Relaxed point defects in SrGeN2 (I-42d)

Each is one defect in a periodic cell, named by the atoms that it adds and removes. Nearby atoms may have rearranged, and its site needn't be the most stable one. Unless it was free, the lattice is the bulk crystal's, which may come from another functional.

One N vacancy (Ge16N31Sr16, charge +3), relaxed in r2SCAN:
63
Lattice="5.6461 5.6461 -7.191 5.6461 5.6461 7.191 5.6461 -5.6461 -7.191" pbc="T T T"
N 9.841 0.882 -11.668
Ge 11.256 0.035 -10.81
Sr 14.112 2.865 -10.592
N 12.179 1.347 -9.869
Sr 8.449 0.064 -9.129
Ge 11.287 2.783 -9.014
N 9.856 1.921 -8.153
N 7.103 3.703 -8.102
N 12.702 3.651 -8.128
N 6.904 -2.15 -7.763
Ge 8.616 -2.541 -7.356
Ge 8.475 2.777 -7.233
Ge 14.116 2.838 -7.191
Sr 5.646 0.014 -7.109
N 9.405 -1.326 -6.293
N 7.613 1.429 -6.274
N 9.407 4.172 -6.326
N 14.956 4.287 -6.332
Sr 5.621 2.827 -5.476
Sr 5.601 -2.779 -5.372
Ge 8.48 0.052 -5.357
Sr 11.323 2.794 -5.359
Ge 14.088 5.67 -5.402
Ge 8.624 5.371 -5.243
N 6.908 4.988 -4.848
N 7.105 -0.885 -4.503
N 4.286 0.831 -4.536
N 12.709 4.787 -4.462
N 9.86 0.897 -4.427
N 9.783 6.51 -4.439
Ge 5.677 -0.037 -3.615
Ge 11.294 0.03 -3.577
Ge 11.307 5.645 -3.58
Sr 8.425 2.749 -3.478
N 4.812 -1.481 -2.782
N 4.812 4.184 -2.79
N 12.122 7.107 -2.76
N 12.18 1.448 -2.689
N 10.45 4.254 -2.651
N 6.476 1.334 -2.61
Sr 2.843 -0.056 -1.992
Sr 8.477 -0.018 -1.753
Ge 5.658 2.813 -1.822
Ge 11.247 2.779 -1.784
Ge 11.316 8.496 -1.783
Sr 8.526 5.667 -1.668
N 4.131 1.961 -0.956
N 9.838 1.94 -0.908
N 7.057 3.681 -0.947
N 9.926 7.638 -0.853
Sr 5.666 0.002 -0.101
Ge 8.435 2.807 0.001
Sr 5.697 5.685 -0.038
Sr 11.27 11.256 -0.039
N 7.554 1.424 0.91
N 9.312 4.208 0.9
N 7.635 7.07 0.912
Ge 8.478 5.639 1.793
Sr 5.646 2.833 1.895
N 7.062 4.817 2.719
Sr 8.457 2.831 3.547
Sr 8.503 8.432 3.464
N 4.81 4.276 4.542

One Sr vacancy (Ge16N32Sr15, charge -2), relaxed in r2SCAN:
63
Lattice="5.6461 5.6461 -7.191 5.6461 5.6461 7.191 5.6461 -5.6461 -7.191" pbc="T T T"
N 9.798 0.85 -11.542
Ge 11.291 0.005 -10.753
N 12.135 1.425 -9.863
Sr 8.431 -0.006 -9.063
Ge 11.265 2.854 -9.001
N 7.043 -1.961 -8.072
N 9.871 1.947 -8.115
N 7.034 3.61 -8.081
N 12.715 3.673 -8.136
Sr 11.287 0.007 -7.202
Ge 8.486 2.803 -7.199
Ge 14.086 2.803 -7.192
Sr 5.642 0.006 -6.99
N 9.346 -1.407 -6.286
N 9.323 4.245 -6.312
N 14.892 4.251 -6.303
N 7.62 1.435 -6.246
Sr 5.562 -3.189 -5.769
Sr 5.728 3.199 -5.763
Ge 8.442 -0.018 -5.386
Ge 8.48 5.642 -5.364
Ge 14.102 5.656 -5.362
Sr 11.286 2.859 -5.328
N 6.945 -0.908 -4.632
N 4.347 0.915 -4.635
N 9.869 0.85 -4.52
N 9.863 6.524 -4.451
N 12.721 4.775 -4.444
N 7.141 4.804 -4.345
Sr 8.357 -2.768 -3.658
Sr 2.932 2.771 -3.656
Ge 5.646 0.004 -3.601
Ge 11.29 0.004 -3.638
Ge 11.29 5.65 -3.602
Sr 2.877 -2.717 -3.538
Sr 8.413 2.717 -3.542
N 12.135 1.501 -2.854
N 10.417 4.219 -2.757
N 12.161 7.081 -2.753
N 4.8 4.231 -2.675
N 4.734 -1.292 -2.566
N 6.555 1.302 -2.563
Sr 8.499 5.655 -1.872
Ge 5.665 2.801 -1.811
Ge 11.297 2.84 -1.835
Ge 11.279 8.461 -1.833
Sr 8.828 -0.08 -1.444
Sr 2.457 0.082 -1.447
N 4.208 1.979 -0.96
N 9.89 2.043 -0.9
N 7.052 3.707 -0.913
N 9.882 7.612 -0.889
Sr 5.64 0.007 -0.199
Ge 2.845 2.845 -0.002
Ge 8.444 2.849 -0.009
N 2.039 1.398 0.886
N 7.61 1.406 0.879
N 9.312 4.216 0.943
N 7.587 7.058 0.911
Ge 8.493 5.67 1.807
Sr 5.651 2.799 1.863
N 7.072 4.802 2.681
N 4.798 4.154 4.336
